Relaxed surfaces of Al2Pd2Mg (P4/mbm)

Miller indices refer to the conventional cell with roughly a = 7.2 Å, c = 3.0 Å. A slab's termination, or an adsorbate's site, needn't be the most stable one. Unless it was free, the lattice is the bulk crystal's, which may come from another functional.

A (201) slab (16 Al, 8 Mg and 16 Pd atoms), relaxed in RPBE:
40
Lattice="7.3282 0 0 0 9.5583 0 0 0 22.7727" pbc="T T F"
Al 4.649 1.276 7.428
Mg 0.029 2.829 7.44
Pd 4.856 3.929 7.431
Al 6.344 6.055 7.428
Mg 3.635 7.608 7.44
Pd 6.136 8.708 7.431
Al 1.145 0.008 8.334
Al 2.519 4.788 8.334
Pd 2.507 2.212 8.54
Pd 1.157 6.991 8.54
Pd 6.291 1.083 9.563
Pd 4.701 5.862 9.563
Al 4.653 3.143 9.772
Al 6.339 7.922 9.772
Mg 3.691 0.052 10.029
Mg 7.301 4.831 10.029
Al 1.142 1.971 10.705
Al 2.522 6.75 10.705
Pd 2.559 4.124 10.974
Pd 1.105 8.903 10.974
Pd 6.223 2.917 11.799
Pd 4.769 7.696 11.799
Al 6.186 0.291 12.068
Al 4.806 5.07 12.068
Mg 3.637 2.21 12.744
Mg 0.027 6.989 12.744
Al 0.989 3.898 13.001
Al 2.675 8.677 13.001
Pd 1.037 1.179 13.21
Pd 2.627 5.958 13.21
Pd 4.821 0.05 14.232
Pd 6.171 4.829 14.232
Al 6.183 2.253 14.439
Al 4.809 7.032 14.439
Al 2.679 0.986 15.344
Pd 1.192 3.112 15.342
Mg 3.693 4.212 15.333
Al 0.985 5.765 15.344
Pd 2.472 7.891 15.342
Mg 7.299 8.991 15.333

A (201) slab with C added as an adsorbate (16 Al, 1 C, 8 Mg and 16 Pd atoms), relaxed in RPBE with the first 24 atoms held:
41
Lattice="7.3282 0 0 0 9.5583 0 0 0 22.7727" pbc="T T F"
Al 4.649 1.276 6.178
Mg 0.029 2.829 6.19
Pd 4.856 3.929 6.181
Al 6.344 6.055 6.178
Mg 3.635 7.608 6.19
Pd 6.136 8.708 6.181
Al 1.145 0.008 7.084
Al 2.519 4.788 7.084
Pd 2.507 2.212 7.29
Pd 1.157 6.991 7.29
Pd 6.291 1.083 8.313
Pd 4.701 5.862 8.313
Al 4.653 3.143 8.522
Al 6.339 7.922 8.522
Mg 3.691 0.052 8.779
Mg 7.301 4.831 8.779
Al 1.142 1.971 9.455
Al 2.522 6.75 9.455
Pd 2.559 4.124 9.724
Pd 1.105 8.903 9.724
Pd 6.223 2.917 10.549
Pd 4.769 7.696 10.549
Al 6.186 0.291 10.818
Al 4.806 5.07 10.818
Mg 3.628 2.166 11.488
Mg 0.025 7.01 11.459
Al 1.009 3.895 11.751
Al 2.656 8.659 11.759
Pd 0.953 1.171 12.031
Pd 2.631 5.954 11.998
Pd 6.236 4.92 12.904
Pd 4.877 9.465 12.956
Al 6.143 2.32 13.19
Al 4.797 6.968 13.219
C 4.291 1.962 13.699
Mg 3.687 4.08 13.929
Al 2.608 1.057 14.083
Pd 1.005 3.193 14.139
Al 0.994 5.819 14.135
Pd 2.485 7.934 14.123
Mg 7.301 8.868 14.099

A (201) slab with C added as an adsorbate (16 Al, 1 C, 8 Mg and 16 Pd atoms), relaxed in RPBE with the first 24 atoms held:
41
Lattice="7.3282 0 0 0 9.5583 0 0 0 22.7727" pbc="T T F"
Al 4.649 1.276 6.178
Mg 0.029 2.829 6.19
Pd 4.856 3.929 6.181
Al 6.344 6.055 6.178
Mg 3.635 7.608 6.19
Pd 6.136 8.708 6.181
Al 1.145 0.008 7.084
Al 2.519 4.788 7.084
Pd 2.507 2.212 7.29
Pd 1.157 6.991 7.29
Pd 6.291 1.083 8.313
Pd 4.701 5.862 8.313
Al 4.653 3.143 8.522
Al 6.339 7.922 8.522
Mg 3.691 0.052 8.779
Mg 7.301 4.831 8.779
Al 1.142 1.971 9.455
Al 2.522 6.75 9.455
Pd 2.559 4.124 9.724
Pd 1.105 8.903 9.724
Pd 6.223 2.917 10.549
Pd 4.769 7.696 10.549
Al 6.186 0.291 10.818
Al 4.806 5.07 10.818
Mg 3.624 2.213 11.402
Al 2.739 8.741 11.624
Al 1.015 3.846 11.771
Mg 0.011 7.188 11.775
Pd 2.542 5.948 11.863
Pd 1.024 1.097 12.025
Pd 4.811 0.007 12.952
Pd 6.254 4.86 12.987
Al 6.035 2.314 13.186
Al 4.653 6.947 13.326
Pd 2.155 8.205 13.927
Al 2.807 1.165 14.074
Pd 1.067 3.004 14.143
Mg 3.698 4.179 14.135
Al 1.11 5.597 14.162
C 2.963 6.268 14.168
Mg 7.139 9.349 14.276

A (201) slab with CH3 added as an adsorbate (16 Al, 1 C, 3 H, 8 Mg and 16 Pd atoms), relaxed in RPBE with the first 24 atoms held:
44
Lattice="7.3282 0 0 0 9.5583 0 0 0 22.7727" pbc="T T F"
Al 4.649 1.276 6.178
Mg 0.029 2.829 6.19
Pd 4.856 3.929 6.181
Al 6.344 6.055 6.178
Mg 3.635 7.608 6.19
Pd 6.136 8.708 6.181
Al 1.145 0.008 7.084
Al 2.519 4.788 7.084
Pd 2.507 2.212 7.29
Pd 1.157 6.991 7.29
Pd 6.291 1.083 8.313
Pd 4.701 5.862 8.313
Al 4.653 3.143 8.522
Al 6.339 7.922 8.522
Mg 3.691 0.052 8.779
Mg 7.301 4.831 8.779
Al 1.142 1.971 9.455
Al 2.522 6.75 9.455
Pd 2.559 4.124 9.724
Pd 1.105 8.903 9.724
Pd 6.223 2.917 10.549
Pd 4.769 7.696 10.549
Al 6.186 0.291 10.818
Al 4.806 5.07 10.818
Mg 0.013 6.985 11.448
Mg 3.588 2.261 11.589
Al 0.957 3.928 11.703
Al 2.667 8.686 11.741
Pd 2.617 5.958 11.922
Pd 1.04 1.142 12.069
Pd 4.774 0.084 12.949
Pd 6.129 4.859 12.972
Al 6.158 2.269 13.214
Al 4.799 7.082 13.191
Pd 1.169 3.234 14.013
Mg 3.664 4.357 14.035
Pd 2.432 7.874 14.045
Mg 7.226 8.941 14.029
Al 0.91 5.832 14.056
Al 2.729 1.022 14.296
C 2.869 1.246 16.313
H 3.79 1.799 16.556
H 2.936 0.256 16.789
H 2.018 1.785 16.757
